Relaxed structures from a DFT study of gaseous SiMe(NCO); name: (isocyanato)(methyl)silicon

They can include metastable forms and fragments. An ion may have rearranged or come apart. Learned potentials proposed many of the starting structures.

The neutral form of SiMe(NCO) (2 C, 3 H, 1 N, 1 O and 1 Si atoms, singlet), relaxed in ωB97X-D3(BJ):
8
pbc="F F F"
Si 0.605 -0.138 -1.052
C -0.712 -1.31 -0.386
H -1.651 -0.765 -0.233
H -0.407 -1.692 0.596
H -0.896 -2.154 -1.054
O 1.448 3.018 1.166
C 1.038 2.033 0.699
N 0.575 1.009 0.265

The cation of SiMe(NCO) (2 C, 3 H, 1 N, 1 O and 1 Si atoms, charge +1, doublet), relaxed in ωB97X-D3(BJ):
8
pbc="F F F"
Si 0.166 0.107 -0.899
C -0.736 -1.428 -0.395
H -1.642 -1.101 0.13
H -0.082 -1.962 0.304
H -0.985 -2.052 -1.251
O 1.581 3.128 1.108
C 1.11 2.175 0.698
N 0.588 1.133 0.306

The anion of SiMe(NCO) (2 C, 3 H, 1 N, 1 O and 1 Si atoms, charge -1, doublet), relaxed in ωB97X-D3(BJ):
8
pbc="F F F"
Si 0.77 -0.31 -1.146
C -0.706 -1.298 -0.352
H -1.63 -0.708 -0.334
H -0.485 -1.604 0.678
H -0.897 -2.205 -0.94
O 1.228 3.037 1.308
C 0.988 2.04 0.69
N 0.732 1.049 0.097
